Relaxed structures from a DFT study of Si on Ga's site at the coherent twin boundary on (111) in GaAs (F-43m); a rotation twin

They can include metastable forms, forms that only their symmetry keeps from distorting, and reference structures, such as a clean host or a free molecule. Many lattices were held, and may come from another functional. Learned potentials proposed many of the starting structures, and made any amorphous part.

A periodic cell with the fault and a point defect at one site (120 As, 119 Ga and 1 Si atoms, charge +1), relaxed in r2SCAN:
240
Lattice="12.0318 -6.9465 0 0 13.8931 0 0 0 32.7749" pbc="T T T"
As 6.024 -3.478 2.44
As 4.022 -0.006 2.43
As 8.029 -0.004 2.439
As 2.007 3.483 2.43
As 10.023 3.469 2.439
As 8.017 6.942 2.439
As 12.025 6.941 2.43
As 0.002 6.953 2.44
As 4.013 6.952 2.439
As 10.039 -3.48 2.458
As 6.007 3.466 2.458
As 2.007 10.432 2.458
Ga 6.028 -1.164 3.248
Ga 2.008 -1.132 3.237
Ga 0.025 2.302 3.238
Ga 3.99 2.302 3.237
Ga 2.007 5.8 3.248
Ga 10.019 5.783 3.248
Ga 10.036 -1.159 3.258
Ga 8.02 2.309 3.258
Ga 6.011 5.788 3.258
Ga -0.001 9.268 3.258
Ga 4.016 9.268 3.258
Ga 8.027 9.255 3.258
As 8.038 -4.637 5.714
As 6.03 -1.165 5.705
As 10.04 -1.169 5.714
As 2.005 -1.099 5.732
As 0.049 2.288 5.733
As 3.961 2.287 5.732
As 8.003 2.31 5.714
As 2.005 5.806 5.705
As 6.001 5.777 5.714
As 10.012 5.781 5.705
As 0.004 9.282 5.714
As 4.007 9.282 5.714
Ga 8.034 -2.322 6.549
Si 2.004 1.16 6.535
Ga 10.027 1.159 6.545
Ga 8.009 4.625 6.548
Ga 2.006 8.12 6.549
Ga 6.016 8.105 6.545
Ga 4.037 -2.3 6.56
Ga 6.016 1.129 6.561
Ga 0.026 4.648 6.56
Ga 3.984 4.647 6.561
Ga 12.006 4.648 6.561
Ga 10.026 8.075 6.56
As 2.004 1.16 8.944
As 4.019 -2.319 9.016
As 8.019 -2.314 9.012
As 12.03 -2.302 9.016
As 6.023 1.154 9.017
As 10.024 1.16 9.009
As 4.008 4.645 9.017
As 8.018 4.633 9.012
As 12.019 4.628 9.017
As 2.003 8.107 9.012
As 6.013 8.106 9.009
As 10.014 8.1 9.016
Ga 8.01 -4.626 9.84
Ga 12.008 -4.617 9.812
Ga 6.019 -1.159 9.847
Ga 10.016 -1.151 9.84
Ga 4.029 2.33 9.812
Ga 8.026 2.321 9.84
Ga 12.028 2.309 9.84
Ga 2.003 5.797 9.847
Ga 6.02 5.795 9.84
Ga 10.018 5.788 9.847
Ga 4.008 9.255 9.84
Ga 2.003 12.713 9.812
As 8.018 -4.63 12.286
As 6.015 -1.156 12.291
As 10.024 -1.154 12.286
As 2.002 -1.143 12.264
As 0.007 2.312 12.263
As 3.997 2.313 12.264
As 8.018 2.317 12.287
As 12.027 2.319 12.286
As 2.002 5.795 12.291
As 6.011 5.793 12.286
As 10.02 5.79 12.291
As 4.009 9.266 12.286
Ga 12.027 -6.944 13.101
Ga 6.013 -3.472 13.11
Ga 10.028 -3.473 13.094
Ga 4.008 0.002 13.1
Ga 8.019 0.003 13.11
Ga 12.027 0.004 13.11
Ga 2.001 3.477 13.1
Ga 6.008 3.474 13.094
Ga 10.022 3.475 13.11
Ga 8.016 6.949 13.11
Ga 4.008 6.951 13.11
Ga 2.002 10.428 13.094
As 10.028 -3.474 15.547
As 6.008 3.473 15.548
As 2.002 10.427 15.547
As 12.03 -6.943 15.552
As 6.013 -3.472 15.559
As 4.006 0.003 15.551
As 8.019 0.002 15.559
As 12.028 0.003 15.559
As 2.002 3.474 15.551
As 10.023 3.475 15.559
As 4.008 6.95 15.559
As 8.017 6.949 15.559
Ga 10.025 -5.787 16.374
Ga 4.007 -2.312 16.374
Ga 8.021 -2.316 16.373
Ga 12.029 -2.314 16.374
Ga 2.002 1.16 16.374
Ga 6.011 1.16 16.374
Ga 10.023 1.16 16.379
Ga 4.006 4.632 16.374
Ga 8.014 4.631 16.373
Ga 12.029 4.634 16.374
Ga 2.002 8.11 16.373
Ga 6.013 8.106 16.379
As 10.026 -5.788 18.827
As 4.009 -2.314 18.827
As 8.022 -2.316 18.826
As 2.004 1.159 18.827
As 6.014 1.158 18.827
As 10.025 1.158 18.831
As -0.001 4.631 18.827
As 4.009 4.631 18.827
As 8.018 4.631 18.826
As 2.004 8.108 18.826
As 6.015 8.105 18.831
As -0.001 11.579 18.827
Ga 8.02 -4.631 19.647
Ga 2.003 -1.157 19.646
Ga 6.015 -1.158 19.644
Ga 10.026 -1.158 19.647
Ga -0.001 2.315 19.647
Ga 4.009 2.316 19.646
Ga 8.018 2.316 19.647
Ga 12.03 2.317 19.647
Ga 2.004 5.791 19.644
Ga 6.014 5.788 19.647
Ga 10.024 5.789 19.643
Ga 4.009 9.264 19.647
As 8.022 -4.632 22.1
As 2.006 -1.159 22.1
As 6.017 -1.159 22.098
As 10.028 -1.159 22.1
As 0.001 2.314 22.1
As 4.011 2.314 22.1
As 8.022 2.314 22.1
As 2.006 5.788 22.098
As 6.017 5.787 22.1
As 10.027 5.787 22.098
As 0.001 9.261 22.1
As 4.012 9.261 22.1
Ga 6.017 -3.474 22.922
Ga 10.027 -3.475 22.922
Ga 4.012 -0.002 22.922
Ga 8.022 -0.002 22.922
Ga 2.006 3.473 22.922
Ga 6.016 3.472 22.922
Ga 10.027 3.472 22.921
Ga 0.001 6.945 22.922
Ga 4.011 6.945 22.921
Ga 8.022 6.945 22.922
Ga 2.006 10.419 22.922
Ga 0 13.891 22.922
As 6.019 -3.475 25.392
As 10.029 -3.476 25.391
As 4.014 -0.003 25.392
As 8.024 -0.002 25.392
As 2.008 3.472 25.392
As 6.019 3.471 25.392
As 10.029 3.471 25.392
As 0.003 6.944 25.392
As 4.013 6.944 25.392
As 8.024 6.944 25.392
As 2.008 10.417 25.391
As 0.002 13.89 25.393
Ga 8.024 -4.633 26.208
Ga 2.009 -1.16 26.208
Ga 6.02 -1.16 26.211
Ga 10.03 -1.16 26.208
Ga 0.003 2.313 26.208
Ga 4.014 2.313 26.208
Ga 8.024 2.314 26.208
Ga 2.009 5.788 26.211
Ga 6.019 5.786 26.208
Ga 10.029 5.786 26.211
Ga 0.003 9.26 26.208
Ga 4.014 9.26 26.208
As 8.025 -4.634 28.665
As 6.021 -1.162 28.67
As 10.029 -1.161 28.665
As 0.003 2.313 28.665
As 4.015 2.313 28.665
As 8.025 2.313 28.665
As 2.009 5.788 28.669
As 6.02 5.786 28.665
As 10.028 5.785 28.669
As 0.004 9.259 28.665
As 4.014 9.259 28.665
As 2.009 12.731 28.665
Ga 10.03 -5.791 29.478
Ga 8.028 -2.32 29.483
Ga 2.009 1.155 29.474
Ga 6.021 1.156 29.479
Ga 10.031 1.155 29.478
Ga 0.003 4.629 29.478
Ga 4.015 4.629 29.478
Ga 8.022 4.626 29.483
Ga 2.009 8.105 29.483
Ga 6.02 8.102 29.478
Ga 0.004 11.574 29.479
Ga 4.015 11.573 29.479
As 8.03 -2.322 31.946
As 2.009 1.155 31.935
As 6.022 1.155 31.94
As 10.03 1.155 31.938
As 0.002 4.632 31.94
As 4.015 4.631 31.94
As 8.018 4.625 31.946
As 2.008 8.109 31.946
As 6.019 8.102 31.938
As 10.027 8.101 31.94
As 0.001 11.573 31.94
As 4.015 11.573 31.94
Ga 0.002 -0.002 32.74
Ga 4.016 -0.003 32.74
Ga 2.009 3.473 32.74
Ga 6.023 -3.477 32.754
Ga 10.038 -3.48 32.763
Ga 8.028 -0.004 32.753
Ga 6.012 3.467 32.763
Ga 10.026 3.469 32.753
Ga 0.004 6.948 32.754
Ga 4.014 6.948 32.753
Ga 8.021 6.942 32.753
Ga 2.008 10.427 32.763

A periodic cell with the fault and a point defect at one site (120 As, 119 Ga and 1 Si atoms, charge +1), relaxed in r2SCAN:
240
Lattice="12.0318 -6.9465 0 0 13.8931 0 0 0 32.7749" pbc="T T T"
As 6.015 -3.473 2.444
As 10.027 -3.478 2.444
As 4.009 -0.007 2.433
As 8.021 -0.003 2.44
As 2 3.473 2.434
As 6.018 3.473 2.433
As 10.023 3.469 2.444
As 0.001 6.943 2.445
As 4.009 6.945 2.44
As 8.017 6.943 2.444
As 12.029 6.943 2.44
As 2.003 10.419 2.444
Ga 4.009 2.313 3.219
Ga 2.003 -1.156 3.255
Ga 6.016 -1.156 3.255
Ga 10.027 -1.161 3.253
Ga 0.002 2.31 3.255
Ga 8.017 2.31 3.255
Ga 12.03 2.313 3.256
Ga 2.008 5.785 3.255
Ga 6.01 5.785 3.255
Ga 10.024 5.786 3.253
Ga 4.01 9.261 3.253
Ga 8.02 9.26 3.256
As 2.004 -1.157 5.721
As 6.013 -1.157 5.721
As 10.023 -1.16 5.712
As 0.001 2.312 5.721
As 4.008 2.313 5.681
As 8.015 2.312 5.72
As 12.029 2.313 5.717
As 2.005 5.784 5.721
As 6.011 5.783 5.721
As 10.025 5.787 5.712
As 4.008 9.258 5.712
As 8.018 9.259 5.716
Ga 8.02 -2.317 6.535
Ga 12.027 -2.317 6.531
Ga 2.021 1.165 6.518
Ga 5.996 1.166 6.517
Ga 10.024 1.154 6.535
Ga 4.008 4.608 6.517
Ga 8.022 4.63 6.53
Ga 12.029 4.63 6.535
Ga 2.004 8.102 6.535
Ga 6.012 8.102 6.535
Ga 10.025 8.101 6.535
Ga 4.009 11.572 6.53
As 10.042 -5.785 9.006
As 8.005 -2.305 9.006
As 12.014 -2.308 9.003
As 2.054 1.186 9.028
As 5.962 1.185 9.027
As 10.005 1.161 9.006
As 4.008 4.57 9.027
As 8.033 4.638 9.002
As 2.007 8.084 9.006
As 6.008 8.083 9.006
As 0.011 11.589 9.006
As 4.008 11.558 9.002
Ga 12.028 -4.604 9.849
Ga 5.988 -1.175 9.849
Ga 10.01 -1.152 9.839
Si 4.008 2.314 9.829
Ga 8.018 2.343 9.849
Ga 12.028 2.314 9.832
Ga 1.977 5.773 9.849
Ga 6.038 5.772 9.85
Ga 10.037 5.795 9.839
Ga 4.007 9.244 9.839
Ga 8.018 9.26 9.832
Ga 2.027 12.719 9.849
As 4.009 2.316 12.221
As 8.02 -4.631 12.282
As 12.021 -4.634 12.29
As 6.022 -1.164 12.291
As 10.024 -1.157 12.287
As 8.029 2.312 12.291
As 12.03 2.316 12.282
As 2.002 5.798 12.291
As 6.016 5.799 12.291
As 10.027 5.79 12.287
As 4.009 9.261 12.287
As 1.997 12.729 12.291
Ga 10.016 -3.469 13.112
Ga 4.009 -0.025 13.087
Ga 8.024 -0.002 13.115
Ga 12.023 0.005 13.112
Ga 1.982 3.486 13.087
Ga 6.036 3.486 13.086
Ga 10.033 3.477 13.112
Ga 12.026 6.944 13.115
Ga 4.009 6.952 13.115
Ga 8.027 6.952 13.112
Ga 2.003 10.411 13.112
Ga 6.015 10.411 13.111
As 4.01 0.015 15.54
As 2.016 3.469 15.54
As 6.005 3.469 15.539
As 12.031 -6.946 15.562
As 6.017 -3.471 15.559
As 10.026 -3.473 15.56
As 8.022 0.001 15.562
As 10.027 3.474 15.559
As 0.001 6.95 15.559
As 4.011 6.95 15.562
As 8.02 6.949 15.559
As 2.004 10.422 15.56
Ga 10.025 -5.788 16.383
Ga 4.011 -2.308 16.368
Ga 8.022 -2.315 16.383
Ga 2.004 1.159 16.376
Ga 6.017 1.159 16.376
Ga 10.027 1.159 16.382
Ga 0.005 4.63 16.368
Ga 4.011 4.634 16.376
Ga 8.016 4.63 16.368
Ga 2.005 8.107 16.383
Ga 6.016 8.107 16.383
Ga -0.001 11.579 16.383
As 10.027 -5.787 18.832
As 4.012 -2.308 18.821
As 8.024 -2.313 18.832
As 2.008 1.161 18.827
As 6.016 1.161 18.827
As 10.029 1.16 18.832
As 0.006 4.631 18.822
As 4.012 4.632 18.827
As 8.019 4.631 18.821
As 2.007 8.107 18.832
As 6.018 8.107 18.832
As 0.001 11.579 18.832
Ga 2.007 -1.155 19.648
Ga 6.017 -1.155 19.648
Ga 10.031 -1.157 19.646
Ga 0.002 2.317 19.648
Ga 4.012 2.318 19.65
Ga 8.021 2.318 19.648
Ga 2.007 5.79 19.648
Ga 6.017 5.79 19.648
Ga 10.025 5.789 19.646
Ga 4.012 9.268 19.646
Ga 8.022 -4.629 19.652
Ga 0.001 9.264 19.652
As 8.024 -4.629 22.102
As 2.008 -1.155 22.099
As 6.018 -1.155 22.099
As 10.031 -1.157 22.098
As 0.003 2.318 22.099
As 4.014 2.318 22.101
As 8.023 2.318 22.099
As 2.008 5.79 22.099
As 6.018 5.79 22.099
As 10.028 5.79 22.098
As 0.003 9.264 22.102
As 4.013 9.267 22.098
Ga 6.018 -3.471 22.925
Ga 10.029 -3.472 22.924
Ga 0.002 0.002 22.922
Ga 4.013 0.002 22.924
Ga 8.024 0.001 22.922
Ga 2.008 3.475 22.925
Ga 6.018 3.475 22.925
Ga 10.028 3.475 22.924
Ga 0.003 6.948 22.925
Ga 4.013 6.95 22.922
Ga 8.023 6.948 22.924
Ga 2.008 10.422 22.924
As 6.019 -3.472 25.392
As 10.029 -3.472 25.392
As 0.003 0.001 25.39
As 4.014 0.001 25.392
As 8.024 0.001 25.39
As 2.008 3.475 25.392
As 6.019 3.475 25.393
As 10.029 3.475 25.392
As 0.003 6.948 25.392
As 4.013 6.948 25.39
As 8.024 6.948 25.392
As 2.008 10.421 25.392
Ga 8.024 -4.629 26.211
Ga 2.008 -1.156 26.21
Ga 6.02 -1.156 26.21
Ga 10.029 -1.156 26.211
Ga 0.003 2.317 26.21
Ga 4.014 2.317 26.21
Ga 8.025 2.317 26.211
Ga 2.009 5.791 26.211
Ga 6.019 5.791 26.21
Ga 10.03 5.79 26.21
Ga 0.003 9.264 26.211
Ga 4.014 9.263 26.211
As 8.023 -4.631 28.666
As 2.006 -1.159 28.666
As 6.018 -1.158 28.666
As 10.027 -1.158 28.666
As 0.001 2.315 28.666
As 4.012 2.315 28.665
As 8.024 2.315 28.666
As 2.007 5.789 28.666
As 6.018 5.789 28.666
As 10.029 5.789 28.665
As 0.002 9.262 28.666
As 4.012 9.261 28.666
Ga 10.028 -5.789 29.482
Ga 4.013 -2.317 29.479
Ga 8.023 -2.316 29.482
Ga 2.006 1.157 29.479
Ga 6.018 1.158 29.48
Ga 10.029 1.157 29.482
Ga 0.001 4.632 29.479
Ga 4.013 4.631 29.479
Ga 8.024 4.631 29.479
Ga 2.007 8.104 29.482
Ga 6.018 8.105 29.482
Ga 0.001 11.577 29.482
As 8.022 -2.318 31.942
As 12.03 -2.316 31.938
As 2.004 1.156 31.938
As 6.016 1.156 31.938
As 10.027 1.155 31.942
As 4.01 4.63 31.938
As 8.023 4.63 31.938
As 12.03 4.629 31.942
As 2.005 8.104 31.942
As 6.016 8.104 31.942
As 10.025 8.102 31.942
As 4.01 11.574 31.938
Ga 4.01 -0.004 32.748
Ga 2.004 3.473 32.748
Ga 6.018 3.473 32.747
Ga 6.016 -3.473 32.757
Ga 10.028 -3.476 32.757
Ga 8.021 -0.002 32.754
Ga 10.025 3.47 32.757
Ga 0.002 6.944 32.757
Ga 4.011 6.945 32.754
Ga 8.02 6.945 32.757
Ga 2.005 10.42 32.757
Ga 0 13.891 32.754

A periodic cell with the fault and a point defect at one site (120 As, 119 Ga and 1 Si atoms, charge +1), relaxed in r2SCAN:
240
Lattice="12.0318 -6.9465 0 0 13.8931 0 0 0 32.7749" pbc="T T T"
As 6.014 -3.456 2.441
As 10.044 -3.479 2.441
As 8.036 -0.008 2.434
As 10.009 3.467 2.441
As 0.014 6.937 2.441
As 8.007 6.935 2.441
As 12.018 6.938 2.434
As 4.011 6.964 2.434
As 2.008 10.437 2.441
As 4.011 0.057 2.463
As 2.055 3.446 2.463
As 5.965 3.445 2.464
Ga 8.022 -4.631 3.267
Ga 10.041 -1.165 3.268
Ga 1.98 -1.144 3.28
Ga 6.042 -1.144 3.28
Ga 0 2.287 3.281
Si 4.01 2.315 3.267
Ga 8.021 2.287 3.281
Ga 2.03 5.805 3.281
Ga 5.991 5.804 3.281
Ga 10.013 5.781 3.268
Ga 0 9.263 3.267
Ga 4.011 9.279 3.268
As 12.021 -4.629 5.722
As 6.018 -1.169 5.721
As 10.027 -1.16 5.717
As 4.011 2.315 5.66
As 8.03 2.317 5.722
As 1.997 5.796 5.722
As 6.023 5.794 5.722
As 10.024 5.787 5.716
As -0.001 9.262 5.717
As 4.01 9.263 5.716
As 8.021 9.261 5.717
As 2.002 12.724 5.721
Ga 1.982 1.143 6.525
Ga 6.039 1.143 6.526
Ga 4.01 4.657 6.526
Ga 8.03 -2.321 6.551
Ga 12.027 -2.314 6.552
Ga 10.035 1.151 6.551
Ga 8.026 4.633 6.552
Ga 12.023 4.626 6.551
Ga 2.005 8.114 6.551
Ga 6.015 8.113 6.55
Ga 10.018 8.098 6.551
Ga 4.01 11.571 6.551
As 8.021 -2.318 9.012
As 12.03 -2.317 9.011
As 2.013 1.16 8.991
As 6.006 1.16 8.991
As 10.025 1.155 9.011
As 4.009 4.619 8.992
As 8.021 4.629 9.011
As 12.03 4.629 9.012
As 2.004 8.103 9.012
As 6.015 8.102 9.011
As 10.025 8.101 9.012
As 4.01 11.574 9.01
Ga 2.005 -1.158 9.825
Ga 6.014 -1.158 9.826
Ga 10.024 -1.16 9.836
Ga 0.002 2.312 9.826
Ga 4.009 2.313 9.834
Ga 8.017 2.312 9.826
Ga 12.03 2.313 9.836
Ga 2.005 5.785 9.826
Ga 6.012 5.784 9.826
Ga 10.025 5.786 9.836
Ga 4.009 9.259 9.836
Ga 8.02 9.259 9.836
As 2.004 -1.157 12.276
As 6.015 -1.157 12.276
As 10.026 -1.161 12.284
As 0.002 2.311 12.276
As 4.01 2.313 12.281
As 8.018 2.311 12.276
As 2.007 5.785 12.277
As 6.012 5.785 12.277
As 10.025 5.786 12.284
As -0.001 9.26 12.284
As 4.01 9.261 12.284
As 8.021 9.26 12.284
Ga 6.015 -3.473 13.1
Ga 10.028 -3.478 13.099
Ga 4.01 -0.003 13.099
Ga 8.02 -0.003 13.1
Ga 2.004 3.471 13.099
Ga 6.015 3.471 13.1
Ga 10.023 3.469 13.099
Ga 0.001 6.943 13.1
Ga 4.009 6.944 13.101
Ga 8.018 6.943 13.099
Ga 2.004 10.42 13.099
Ga -0.001 13.89 13.101
As 6.016 -3.474 15.553
As 10.028 -3.476 15.552
As 4.01 -0.002 15.552
As 8.021 -0.002 15.553
As 2.005 3.471 15.552
As 6.015 3.471 15.553
As 10.025 3.471 15.552
As 0.001 6.944 15.553
As 4.01 6.945 15.553
As 8.02 6.944 15.552
As 2.005 10.419 15.552
As 0 13.891 15.553
Ga 8.022 -2.318 16.371
Ga 2.005 1.156 16.371
Ga 6.015 1.156 16.371
Ga 10.027 1.155 16.371
Ga 0 4.629 16.372
Ga 4.01 4.629 16.371
Ga 8.02 4.629 16.372
Ga 12.03 4.629 16.371
Ga 2.005 8.103 16.371
Ga 6.015 8.103 16.371
Ga 10.026 8.102 16.371
Ga 4.01 11.576 16.372
As 10.026 -5.789 18.826
As 4.011 -2.315 18.827
As 8.022 -2.316 18.826
As 2.006 1.157 18.826
As 6.016 1.157 18.826
As 10.027 1.157 18.826
As 0.001 4.631 18.827
As 4.011 4.631 18.826
As 8.021 4.631 18.827
As 2.006 8.105 18.826
As 6.016 8.104 18.826
As 0 11.577 18.826
Ga 8.021 -4.632 19.643
Ga 2.005 -1.158 19.643
Ga 6.017 -1.158 19.643
Ga 10.027 -1.158 19.643
Ga 0 2.314 19.643
Ga 4.011 2.315 19.643
Ga 8.021 2.314 19.643
Ga 2.006 5.789 19.643
Ga 6.015 5.789 19.643
Ga 10.027 5.788 19.643
Ga 0 9.261 19.643
Ga 4.011 9.262 19.643
As 8.022 -4.63 22.098
As 2.005 -1.156 22.099
As 6.018 -1.156 22.099
As 10.028 -1.157 22.098
As 0.001 2.316 22.099
As 4.012 2.317 22.098
As 8.022 2.316 22.099
As 2.007 5.791 22.099
As 6.016 5.791 22.099
As 10.028 5.79 22.099
As 0.001 9.263 22.098
As 4.012 9.263 22.098
Ga 6.016 -3.472 22.919
Ga 10.027 -3.472 22.919
Ga 0 0.001 22.923
Ga 4.011 0.001 22.918
Ga 8.023 0.001 22.922
Ga 2.006 3.475 22.918
Ga 6.017 3.475 22.918
Ga 10.027 3.474 22.919
Ga 0.001 6.947 22.919
Ga 4.011 6.949 22.922
Ga 8.022 6.947 22.919
Ga 2.006 10.421 22.919
As 6.017 -3.471 25.391
As 10.028 -3.471 25.391
As 0 0.002 25.396
As 4.012 0.002 25.39
As 8.025 0.001 25.395
As 2.006 3.476 25.39
As 6.018 3.476 25.391
As 10.028 3.476 25.391
As 0.001 6.949 25.391
As 8.023 6.949 25.391
As 4.012 6.951 25.396
As 2.007 10.422 25.391
Ga 8.023 -4.628 26.207
Ga 2.007 -1.156 26.207
Ga 6.018 -1.156 26.207
Ga 10.032 -1.157 26.211
Ga 0.001 2.319 26.207
Ga 4.012 2.318 26.203
Ga 8.023 2.319 26.207
Ga 2.006 5.792 26.207
Ga 6.018 5.792 26.207
Ga 10.025 5.79 26.211
Ga 0.002 9.265 26.207
Ga 4.012 9.269 26.211
As 8.023 -4.629 28.665
As 12.03 -4.629 28.666
As 2.005 -1.157 28.666
As 6.019 -1.157 28.666
As 10.034 -1.159 28.673
As 4.012 2.318 28.661
As 8.025 2.317 28.666
As 2.006 5.794 28.667
As 6.018 5.794 28.666
As 10.021 5.787 28.673
As 0.001 9.265 28.665
As 4.012 9.272 28.673
Ga 10.025 -5.789 29.479
Ga 4.012 -2.303 29.49
Ga 8.026 -2.314 29.479
Ga 2.005 1.16 29.467
Ga 6.019 1.16 29.467
Ga 10.031 1.158 29.479
Ga 0.01 4.629 29.49
Ga 4.012 4.635 29.467
Ga 8.014 4.629 29.49
Ga 12.03 4.633 29.479
Ga 2.007 8.111 29.479
Ga 6.017 8.111 29.479
As 8.028 -2.318 31.94
As 1.998 1.155 31.931
As 6.026 1.154 31.931
As 10.033 1.156 31.939
As 4.011 4.643 31.932
As 12.026 4.63 31.94
As 2.006 8.113 31.94
As 6.016 8.112 31.94
As 10.021 8.102 31.94
As 4.012 -2.301 31.959
As 0.012 4.627 31.96
As 8.009 4.626 31.96
Ga 4.012 0.029 32.742
Ga 2.029 3.462 32.742
Ga 5.993 3.461 32.741
Ga 6.02 -3.466 32.759
Ga 10.032 -3.478 32.759
Ga 8.032 -0.004 32.751
Ga 10.024 3.469 32.758
Ga 0.008 6.948 32.759
Ga 8.015 6.948 32.758
Ga 12.023 6.943 32.75
Ga 4.011 6.959 32.751
Ga 2.003 10.428 32.758
